Relaxed structures from a DFT study of these cases:
- MoCl5 adsorbed on a full inhibitor layer of butanethiol (bound by BuSH → C4H9S* + ½ H2; 6.1 per nm²) on bare Cu(111)
- the reaction [C4H9S]* + MoCl5 → Cl* + [C4H9S]MoCl4 at a full inhibitor layer of butanethiol (bound by BuSH → C4H9S* + ½ H2; 6.1 per nm²) on bare Cu(111)
- MoCl5 adsorbed on a full inhibitor layer of butanethiol (bound by BuSH → C4H9S* + ½ H2; 6.1 per nm²), less one molecule per cell, on bare Cu(111)
- the reaction [C4H9S]* + MoCl5 → Cl* + [C4H9S]MoCl4 at a full inhibitor layer of butanethiol (bound by BuSH → C4H9S* + ½ H2; 6.1 per nm²), less one molecule per cell, on bare Cu(111)
- the reaction MoCl5 → MoCl5* (between the inhibitors) at a full inhibitor layer of butanethiol (bound by BuSH → C4H9S* + ½ H2; 6.1 per nm²), less one molecule per cell, on bare Cu(111)
- the reaction MoCl5 → MoCl4* + Cl* at a full inhibitor layer of butanethiol (bound by BuSH → C4H9S* + ½ H2; 6.1 per nm²), less one molecule per cell, on bare Cu(111)

They can include metastable forms and reference structures, such as a clean host or a free molecule. Learned potentials proposed many of the starting structures, and made any amorphous part.

A slab (C36Cl5Cu108H81MoS9, net moment 1.6 μB), relaxed in r2SCAN+rVV10 with the first 54 atoms held:
240
Lattice="13.0813 0 0 -6.5407 11.3288 0 0 0 32.5" pbc="T T F"
Cu 2.907 0 6
Cu 7.267 0 6
Cu 11.628 0 6
Cu 0.727 1.259 6
Cu 5.087 1.259 6
Cu 9.448 1.259 6
Cu -1.454 2.518 6
Cu 2.907 2.518 6
Cu 7.267 2.518 6
Cu 0.727 3.776 6
Cu 5.087 3.776 6
Cu 9.448 3.776 6
Cu -1.454 5.035 6
Cu 2.907 5.035 6
Cu 7.267 5.035 6
Cu -3.634 6.294 6
Cu 0.727 6.294 6
Cu 5.087 6.294 6
Cu -1.454 7.553 6
Cu 2.907 7.553 6
Cu 7.267 7.553 6
Cu -3.634 8.811 6
Cu 0.727 8.811 6
Cu 5.087 8.811 6
Cu -5.814 10.07 6
Cu -1.453 10.07 6
Cu 2.907 10.07 6
Cu 1.454 0 8.056
Cu 5.814 0 8.056
Cu 10.174 0 8.056
Cu -0.727 1.259 8.056
Cu 3.634 1.259 8.056
Cu 7.994 1.259 8.056
Cu 1.454 2.518 8.056
Cu 5.814 2.518 8.056
Cu 10.174 2.518 8.056
Cu -0.727 3.776 8.056
Cu 3.634 3.776 8.056
Cu 7.994 3.776 8.056
Cu -2.907 5.035 8.056
Cu 1.454 5.035 8.056
Cu 5.814 5.035 8.056
Cu -0.727 6.294 8.056
Cu 3.634 6.294 8.056
Cu 7.994 6.294 8.056
Cu -2.907 7.553 8.056
Cu 1.454 7.553 8.056
Cu 5.814 7.553 8.056
Cu -5.087 8.811 8.056
Cu -0.727 8.811 8.056
Cu 3.634 8.811 8.056
Cu -2.907 10.07 8.056
Cu 1.454 10.07 8.056
Cu 5.814 10.07 8.056
Cu 6.527 1.25 10.134
Cu 2.167 1.25 10.131
Cu 10.887 1.251 10.133
Cu -0.003 2.519 10.094
Cu 4.358 2.517 10.094
Cu 8.716 2.517 10.095
Cu 2.179 3.759 10.096
Cu 6.539 3.758 10.097
Cu 10.899 3.759 10.095
Cu -0.012 5.027 10.132
Cu 4.346 5.027 10.134
Cu 8.707 5.027 10.135
Cu -2.184 6.294 10.096
Cu 2.178 6.295 10.096
Cu 6.537 6.292 10.094
Cu -0.001 7.534 10.096
Cu 4.361 7.535 10.096
Cu 8.72 7.532 10.094
Cu -2.193 8.802 10.133
Cu 2.169 8.803 10.131
Cu 6.528 8.803 10.129
Cu -4.363 10.071 10.092
Cu -0.004 10.069 10.095
Cu 4.359 10.071 10.096
Cu -2.181 11.31 10.096
Cu 2.179 11.31 10.097
Cu 6.539 11.312 10.095
Cu 0.738 1.256 12.146
Cu 5.093 1.253 12.148
Cu 9.456 1.254 12.147
Cu -1.447 2.562 12.148
Cu 2.916 2.562 12.146
Cu 0.735 3.721 12.147
Cu 5.094 3.72 12.147
Cu 9.453 3.721 12.148
Cu -1.442 5.031 12.148
Cu 5.094 6.337 12.148
Cu -1.449 7.499 12.149
Cu 2.917 7.498 12.148
Cu 7.276 7.493 12.141
Cu -3.629 8.806 12.142
Cu 0.742 8.806 12.144
Cu 5.099 8.808 12.147
Cu -5.805 10.119 12.14
Cu -3.624 11.273 12.146
Cu 0.732 11.273 12.148
Cu 7.273 2.559 12.152
Cu 2.913 5.031 12.152
Cu 7.274 5.028 12.151
Cu -3.626 6.336 12.152
Cu 0.735 6.338 12.152
Cu -1.448 10.111 12.151
Cu 2.916 10.115 12.15
Cu 5.094 11.277 12.152
S 3.566 1.249 13.903
S 7.944 1.247 13.904
S 12.313 1.255 13.901
S 1.386 5.025 13.91
S 5.748 5.023 13.903
S 10.13 5.027 13.903
S -0.755 8.804 13.898
S 3.587 8.804 13.902
S 7.912 8.805 13.887
H -3.355 7.925 15.197
H -3.387 9.696 15.229
H 0.97 0.334 15.286
H 5.345 0.354 15.253
H 9.718 0.363 15.265
H 1.005 2.105 15.282
H 5.35 2.125 15.253
H 9.709 2.134 15.272
H 3.157 4.135 15.273
H 7.504 4.1 15.262
H -1.192 4.154 15.289
H -1.201 5.925 15.284
H 3.158 5.907 15.276
H 7.535 5.871 15.269
H 0.998 7.925 15.287
H 5.343 7.921 15.291
C -4.002 8.797 15.323
H 0.992 9.696 15.285
H 5.34 9.693 15.286
C 0.354 1.232 15.379
C 4.715 1.241 15.357
C 9.081 1.244 15.369
C -1.83 5.036 15.381
C 2.525 5.021 15.374
C 6.887 4.996 15.366
C 0.361 8.808 15.378
C 4.709 8.806 15.382
C 3.924 1.243 16.65
H 7.658 7.868 16.634
C -4.78 8.757 16.621
H 3.263 0.368 16.678
H 7.628 0.355 16.675
H 11.947 0.389 16.676
C 8.28 1.236 16.656
C -0.462 1.254 16.655
H -1.109 2.139 16.657
H 3.264 2.118 16.675
H 7.612 2.105 16.677
H 1.067 4.143 16.683
H 5.405 4.146 16.667
H 9.79 4.152 16.683
C -2.642 5.035 16.661
C 1.724 5.02 16.661
C 6.086 5.006 16.653
H -3.312 5.903 16.67
H 1.062 5.894 16.681
H 5.448 5.897 16.68
H -1.112 7.926 16.665
H 3.239 7.927 16.676
C -0.458 8.805 16.654
C 3.889 8.81 16.656
H -5.456 9.618 16.675
H -1.123 9.676 16.664
H 3.217 9.677 16.654
H 5.496 0.377 17.839
H -3.164 7.906 17.758
C -3.867 8.742 17.841
H -3.252 9.65 17.847
H 1.039 0.362 17.922
H 9.844 0.375 17.859
C 4.826 1.244 17.881
C 9.174 1.241 17.893
C 0.406 1.257 17.911
H 1.096 2.109 17.872
H 5.477 2.125 17.853
H 9.827 2.12 17.865
H 7.617 4.087 17.856
H -1.087 4.188 17.885
H 3.279 4.153 17.873
C 2.615 5.024 17.901
C 6.978 4.977 17.891
C -1.758 5.054 17.906
H 7.66 5.833 17.863
H -1.107 5.935 17.873
H 3.273 5.9 17.871
H 1.081 7.939 17.886
H 5.424 7.976 17.922
C 0.417 8.811 17.905
C 4.75 8.841 17.917
H 1.078 9.684 17.88
H 5.4 9.723 17.893
C -4.648 8.63 19.139
H 3.402 0.331 19.244
C 4.035 1.219 19.181
C 8.385 1.227 19.196
C -0.422 1.317 19.187
H -1.052 2.211 19.209
C 1.817 5.023 19.198
C 6.184 4.994 19.19
C -2.561 5.054 19.2
H 7.837 7.716 19.164
C -0.392 8.814 19.196
C 3.911 8.853 19.188
H 3.241 9.717 19.208
H 7.743 0.345 19.261
H 12.002 0.448 19.278
H 3.38 2.091 19.267
H 7.742 2.107 19.281
H 1.183 4.136 19.273
H 5.525 4.124 19.263
H 9.886 4.167 19.272
H -3.212 5.93 19.267
H 1.167 5.9 19.264
H 5.56 5.889 19.262
H -1.032 7.931 19.27
H 3.292 7.954 19.26
H -5.338 9.47 19.26
H -1.042 9.691 19.258
H -3.989 8.616 20.008
H 4.694 1.212 20.051
H 9.052 1.214 20.059
H 0.209 1.326 20.076
H 2.476 5.035 20.068
H 6.844 4.989 20.059
H -1.907 5.064 20.073
H 0.261 8.824 20.07
H 4.536 8.903 20.08
Cl -4.577 11.177 21.743
Cl 6.418 7.678 21.781
Cl 5.351 10.689 22.242
Mo 7.333 9.514 22.769
Cl -3.737 8.32 22.965
Cl 7.04 9.709 24.961

A slab (C36Cl5Cu108H81MoS9, net moment 1.6 μB), relaxed in r2SCAN+rVV10 with the first 54 atoms held:
240
Lattice="13.0813 0 0 -6.5407 11.3288 0 0 0 32.5" pbc="T T F"
Cu 2.907 0 6
Cu 7.267 0 6
Cu 11.628 0 6
Cu 0.727 1.259 6
Cu 5.087 1.259 6
Cu 9.448 1.259 6
Cu -1.454 2.518 6
Cu 2.907 2.518 6
Cu 7.267 2.518 6
Cu 0.727 3.776 6
Cu 5.087 3.776 6
Cu 9.448 3.776 6
Cu -1.454 5.035 6
Cu 2.907 5.035 6
Cu 7.267 5.035 6
Cu -3.634 6.294 6
Cu 0.727 6.294 6
Cu 5.087 6.294 6
Cu -1.454 7.553 6
Cu 2.907 7.553 6
Cu 7.267 7.553 6
Cu -3.634 8.811 6
Cu 0.727 8.811 6
Cu 5.087 8.811 6
Cu -5.814 10.07 6
Cu -1.453 10.07 6
Cu 2.907 10.07 6
Cu 1.454 0 8.056
Cu 5.814 0 8.056
Cu 10.174 0 8.056
Cu -0.727 1.259 8.056
Cu 3.634 1.259 8.056
Cu 7.994 1.259 8.056
Cu 1.454 2.518 8.056
Cu 5.814 2.518 8.056
Cu 10.174 2.518 8.056
Cu -0.727 3.776 8.056
Cu 3.634 3.776 8.056
Cu 7.994 3.776 8.056
Cu -2.907 5.035 8.056
Cu 1.454 5.035 8.056
Cu 5.814 5.035 8.056
Cu -0.727 6.294 8.056
Cu 3.634 6.294 8.056
Cu 7.994 6.294 8.056
Cu -2.907 7.553 8.056
Cu 1.454 7.553 8.056
Cu 5.814 7.553 8.056
Cu -5.087 8.811 8.056
Cu -0.727 8.811 8.056
Cu 3.634 8.811 8.056
Cu -2.907 10.07 8.056
Cu 1.454 10.07 8.056
Cu 5.814 10.07 8.056
Cu 2.167 1.246 10.127
Cu 6.527 1.245 10.128
Cu 10.887 1.246 10.129
Cu -0.004 2.514 10.092
Cu 4.357 2.514 10.092
Cu 8.716 2.513 10.091
Cu 2.177 3.754 10.094
Cu 6.538 3.753 10.093
Cu 10.899 3.753 10.094
Cu -0.014 5.022 10.129
Cu 4.346 5.022 10.128
Cu 8.707 5.021 10.128
Cu -2.184 6.288 10.091
Cu 2.176 6.289 10.091
Cu 6.536 6.288 10.09
Cu -0.002 7.53 10.092
Cu 4.358 7.531 10.092
Cu 8.719 7.528 10.091
Cu -2.194 8.798 10.126
Cu 2.167 8.798 10.128
Cu 6.527 8.798 10.126
Cu -4.364 10.067 10.089
Cu -0.003 10.065 10.091
Cu 4.356 10.066 10.092
Cu -2.182 11.307 10.091
Cu 2.178 11.306 10.093
Cu 6.537 11.307 10.092
Cu 5.094 1.249 12.142
Cu 9.455 1.249 12.142
Cu 0.739 1.251 12.14
Cu -1.448 2.555 12.148
Cu 2.914 2.557 12.146
Cu 7.273 2.554 12.146
Cu 0.732 3.716 12.146
Cu 5.092 3.715 12.145
Cu 9.453 3.714 12.143
Cu -1.446 5.024 12.143
Cu 2.914 5.025 12.144
Cu 7.275 5.023 12.142
Cu -3.628 6.331 12.145
Cu 0.731 6.333 12.145
Cu 5.092 6.333 12.142
Cu -1.45 7.49 12.139
Cu 2.911 7.49 12.142
Cu 7.274 7.487 12.139
Cu -3.629 8.802 12.136
Cu 0.735 8.801 12.141
Cu 5.1 8.802 12.14
Cu -5.806 10.115 12.139
Cu -1.449 10.11 12.142
Cu 2.911 10.108 12.147
Cu -3.626 11.268 12.141
Cu 0.731 11.268 12.144
Cu 5.091 11.269 12.144
S 3.573 1.246 13.899
S 7.944 1.24 13.899
S 12.32 1.242 13.895
S 1.399 5.02 13.899
S 5.756 5.017 13.895
S 10.118 5.024 13.898
S -0.786 8.8 13.888
S 3.596 8.799 13.89
S 7.917 8.798 13.883
H 9.723 0.337 15.243
H 5.372 0.388 15.243
H -3.359 7.915 15.201
H 0.964 0.327 15.296
H 1.02 2.098 15.261
H 9.71 2.107 15.278
H 5.331 2.158 15.256
H 7.472 4.046 15.266
H 3.14 4.087 15.266
H -1.181 4.174 15.27
H 7.565 5.814 15.262
H -1.217 5.945 15.265
H 3.186 5.858 15.271
H 0.966 7.914 15.275
H 5.361 7.956 15.291
C -4.016 8.778 15.334
H -3.41 9.685 15.262
H 0.978 9.685 15.256
H 5.306 9.727 15.298
C 0.359 1.235 15.373
C 9.084 1.215 15.362
C 4.72 1.257 15.354
C -1.832 5.047 15.366
C 2.531 4.989 15.367
C 6.886 4.964 15.363
C 0.338 8.805 15.36
C 4.699 8.821 15.381
C 3.932 1.23 16.649
C -0.458 1.289 16.647
H -1.089 2.186 16.635
C 6.083 5.011 16.647
H 7.644 7.808 16.616
H 3.245 7.884 16.649
C -4.808 8.707 16.623
C -0.477 8.824 16.638
C 3.863 8.79 16.644
H 3.16 9.632 16.635
H -1.125 9.708 16.648
H 3.306 0.33 16.681
H 7.639 0.301 16.658
H 11.936 0.437 16.679
C 8.286 1.185 16.65
H 3.239 2.079 16.675
H 7.614 2.05 16.685
H 1.044 4.149 16.668
H 9.816 4.136 16.68
H 5.359 4.189 16.658
C -2.637 5.034 16.65
C 1.726 5.006 16.652
H -3.327 5.886 16.657
H 1.09 5.899 16.673
H 5.493 5.935 16.677
H -1.149 7.958 16.654
H -5.498 9.557 16.684
H 9.848 0.309 17.846
H 5.543 0.432 17.832
H 5.451 2.176 17.845
H -3.189 7.867 17.767
H 1.088 9.67 17.846
H 1.018 0.385 17.938
C 9.182 1.179 17.886
C 0.406 1.295 17.907
C 4.837 1.269 17.877
H 1.116 2.129 17.853
H 9.84 2.055 17.86
H 7.559 4.007 17.852
H 3.243 4.083 17.868
H -1.051 4.237 17.866
C 6.971 4.932 17.886
C 2.614 4.98 17.894
C -1.749 5.081 17.891
H 7.7 5.748 17.86
H 3.306 5.829 17.863
H -1.127 5.983 17.857
H 1.045 7.927 17.868
H 5.415 8.01 17.923
C -3.91 8.688 17.855
C 0.404 8.815 17.884
C 4.702 8.843 17.918
H -3.312 9.606 17.886
H 5.311 9.755 17.918
H 7.798 7.61 19.142
C -4.708 8.539 19.138
H 3.46 0.298 19.248
C 4.054 1.213 19.18
C 8.398 1.162 19.191
C -0.428 1.401 19.175
H -1.04 2.308 19.173
C 1.815 5.011 19.189
C 6.178 4.994 19.184
C -2.548 5.052 19.188
H 3.252 7.876 19.213
C 3.842 8.797 19.174
C -0.393 8.856 19.18
H 3.143 9.638 19.204
H -1.016 9.753 19.236
H 7.748 0.285 19.253
H 11.978 0.548 19.283
H 7.763 2.048 19.284
H 3.362 2.055 19.268
H 1.148 4.148 19.266
H 9.924 4.146 19.257
H 5.472 4.161 19.258
H -3.222 5.909 19.263
H 1.197 5.911 19.252
H 5.603 5.921 19.254
H -1.057 7.993 19.274
H 7.662 9.36 19.257
H 4.716 1.236 20.047
H -4.064 8.53 20.02
H 0.271 8.86 20.046
H 9.068 1.138 20.051
H 0.198 1.416 20.067
H 2.473 5.001 20.059
H 6.835 4.955 20.054
H -1.89 5.074 20.059
H 4.45 8.847 20.076
Cl -4.651 11.12 21.684
Cl 6.303 7.677 21.789
Cl 5.252 10.715 22.161
Mo 7.211 9.524 22.757
Cl -3.891 8.306 23.065
Cl 6.867 9.806 24.934

A slab (C36Cl5Cu108H81MoS9, net moment 2 μB), relaxed in r2SCAN+rVV10 with the first 54 atoms held:
240
Lattice="13.0813 0 0 -6.5407 11.3288 0 0 0 32.5" pbc="T T F"
Cu 2.907 0 6
Cu 7.267 0 6
Cu 11.628 0 6
Cu 0.727 1.259 6
Cu 5.087 1.259 6
Cu 9.448 1.259 6
Cu -1.454 2.518 6
Cu 2.907 2.518 6
Cu 7.267 2.518 6
Cu 0.727 3.776 6
Cu 5.087 3.776 6
Cu 9.448 3.776 6
Cu -1.454 5.035 6
Cu 2.907 5.035 6
Cu 7.267 5.035 6
Cu -3.634 6.294 6
Cu 0.727 6.294 6
Cu 5.087 6.294 6
Cu -1.454 7.553 6
Cu 2.907 7.553 6
Cu 7.267 7.553 6
Cu -3.634 8.811 6
Cu 0.727 8.811 6
Cu 5.087 8.811 6
Cu -5.814 10.07 6
Cu -1.453 10.07 6
Cu 2.907 10.07 6
Cu 1.454 0 8.056
Cu 5.814 0 8.056
Cu 10.174 0 8.056
Cu -0.727 1.259 8.056
Cu 3.634 1.259 8.056
Cu 7.994 1.259 8.056
Cu 1.454 2.518 8.056
Cu 5.814 2.518 8.056
Cu 10.174 2.518 8.056
Cu -0.727 3.776 8.056
Cu 3.634 3.776 8.056
Cu 7.994 3.776 8.056
Cu -2.907 5.035 8.056
Cu 1.454 5.035 8.056
Cu 5.814 5.035 8.056
Cu -0.727 6.294 8.056
Cu 3.634 6.294 8.056
Cu 7.994 6.294 8.056
Cu -2.907 7.553 8.056
Cu 1.454 7.553 8.056
Cu 5.814 7.553 8.056
Cu -5.087 8.811 8.056
Cu -0.727 8.811 8.056
Cu 3.634 8.811 8.056
Cu -2.907 10.07 8.056
Cu 1.454 10.07 8.056
Cu 5.814 10.07 8.056
Cu 2.17 1.241 10.12
Cu 6.536 1.247 10.126
Cu 10.895 1.248 10.114
Cu -0.003 2.51 10.086
Cu 4.353 2.499 10.073
Cu 8.725 2.518 10.107
Cu 2.176 3.757 10.093
Cu 6.539 3.754 10.078
Cu 10.899 3.774 10.096
Cu -0.009 5.028 10.137
Cu 4.338 5.024 10.12
Cu 8.719 5.023 10.122
Cu -2.176 6.3 10.098
Cu 2.174 6.295 10.11
Cu 6.527 6.287 10.082
Cu 4.354 7.53 10.13
Cu 8.707 7.527 10.099
Cu -2.204 8.803 10.095
Cu 2.169 8.787 10.13
Cu 6.521 8.797 10.092
Cu -4.372 10.06 10.119
Cu 0.01 10.057 10.113
Cu 4.363 10.07 10.134
Cu -2.181 11.297 10.083
Cu 2.179 11.312 10.081
Cu 6.534 11.305 10.101
Cu -0.009 7.544 10.167
Cu 0.749 1.219 12.13
Cu 5.089 1.221 12.123
Cu 9.469 1.229 12.134
Cu 2.901 2.543 12.123
Cu -1.476 2.567 12.099
Cu 7.24 2.585 12.142
Cu 0.706 3.674 12.133
Cu 5.05 3.687 12.089
Cu 2.884 5.027 12.144
Cu 7.295 5.036 12.104
Cu -3.64 6.325 12.139
Cu 7.25 7.496 12.128
Cu -3.713 8.762 12.149
Cu -1.383 10.077 12.111
Cu 2.916 10.058 12.129
Cu 0.749 11.286 12.148
Cu 9.449 3.72 12.173
Cu -1.441 5.064 12.162
Cu 0.719 6.331 12.199
Cu 5.076 6.295 12.159
Cu 2.923 7.545 12.204
Cu -1.463 7.577 12.197
Cu 0.772 8.797 12.227
Cu 5.049 8.809 12.152
Cu -5.815 10.081 12.152
Cu -3.625 11.244 12.157
Cu 5.063 11.28 12.212
S 5.845 4.877 13.816
S 3.576 1.245 13.878
S -0.697 1.307 13.866
S 8.03 1.425 13.853
S 1.402 4.815 13.892
S 10.157 5.015 13.914
S 6.795 8.771 13.893
S -2.296 8.992 13.862
Cl 3.661 7.411 14.446
Cl 0.974 9.395 14.458
H 3.221 3.622 14.92
H 5.339 0.196 15.139
H 5.437 1.967 15.211
H 9.256 2.969 15.176
H 1.227 1.102 15.284
C 4.764 1.111 15.299
H 9.883 1.321 15.328
C 8.984 1.93 15.349
H -1.532 3.682 15.334
H 7.605 4.222 15.294
C 2.525 4.369 15.302
H 7.33 5.968 15.322
H -0.896 7.649 15.267
H 8.518 7.854 15.286
C 0.191 0.778 15.404
C -1.908 4.702 15.441
C 6.839 4.993 15.367
H -1.062 5.388 15.396
C -1.88 8.088 15.415
C 7.835 8.695 15.416
H -4.655 9.613 15.429
H 6.687 11.019 15.362
H 3.064 5.294 15.491
H -2.62 7.291 15.472
Cl 3.931 10.37 15.585
Mo 2.553 8.608 16.29
H 7.63 0.768 16.541
H 1.613 2.823 16.486
C 1.779 3.9 16.539
H 3.324 0.249 16.639
C 4 1.11 16.609
C 8.182 1.708 16.616
H 5.485 3.858 16.58
H 0.795 4.366 16.587
C 5.972 4.839 16.599
H 5.171 5.583 16.588
Cl 0.991 6.864 16.558
H 6.425 7.601 16.611
C -1.91 8.997 16.632
H -2.848 9.556 16.644
H -1.094 9.719 16.557
H 11.576 1.004 16.687
C -0.459 1.304 16.667
H 3.367 1.997 16.651
H -0.431 2.394 16.68
H 7.438 2.502 16.725
H 9.54 4.161 16.738
C -2.729 4.889 16.704
H -3.216 5.87 16.698
C 6.977 8.543 16.656
H 6.21 9.323 16.685
H 2.848 5.313 17.736
H 5.557 0.205 17.796
H 9.641 0.699 17.793
C 4.917 1.091 17.828
H 5.597 1.947 17.779
H 9.824 2.439 17.828
H 3.488 3.693 17.844
C 2.554 4.262 17.806
H -6.186 11.001 17.791
C 0.235 0.751 17.91
C 9.082 1.635 17.851
H 7.629 4.282 17.862
C 6.795 4.989 17.877
H -1.068 5.499 17.92
H 7.251 5.983 17.892
H -2.502 7.394 17.929
S 3.938 7.743 17.891
H 8.58 7.789 17.875
C -1.772 8.205 17.934
C 7.847 8.601 17.908
H -4.646 9.525 17.878
Cl 1.316 9.868 17.868
H 1.248 1.161 17.985
H -1.379 3.779 17.957
C -1.87 4.757 17.959
H -0.789 7.74 17.954
C 4.146 1.138 19.141
C 1.755 4.049 19.082
H 0.88 4.705 19.097
C 5.971 4.781 19.14
H 3.405 0.338 19.192
H 11.573 0.501 19.168
H 7.61 0.856 19.235
C -0.547 1.02 19.19
C 8.316 1.684 19.167
H 1.403 3.02 19.177
H 5.563 3.769 19.187
C -2.671 4.916 19.245
H 5.13 5.478 19.169
H 1.97 7.558 19.246
C 7.077 8.545 19.219
C -1.953 9.029 19.198
H -2.94 9.493 19.247
H -0.749 2.085 19.324
H 3.616 2.084 19.258
H 7.754 2.615 19.276
H 9.652 4.136 19.34
H -3.186 5.88 19.278
H 6.535 7.605 19.326
H 6.339 9.349 19.277
H -1.202 9.817 19.263
C 3.034 7.627 19.475
H 3.219 9.738 19.812
H 3.351 6.689 19.94
H 4.816 1.022 19.995
H 9.001 1.611 20.016
H 2.356 4.274 19.967
H 6.576 4.938 20.036
H 0.002 0.673 20.069
H -2.022 4.857 20.121
H -1.843 8.396 20.082
H 7.757 8.644 20.069
C 3.332 8.812 20.384
H 4.372 8.765 20.723
H 1.359 8.895 21.212
C 2.389 8.85 21.581
H 2.546 10.978 21.936
H 2.477 7.918 22.151
C 2.666 10.042 22.487
H 3.688 10.014 22.874
H 1.986 10.066 23.34
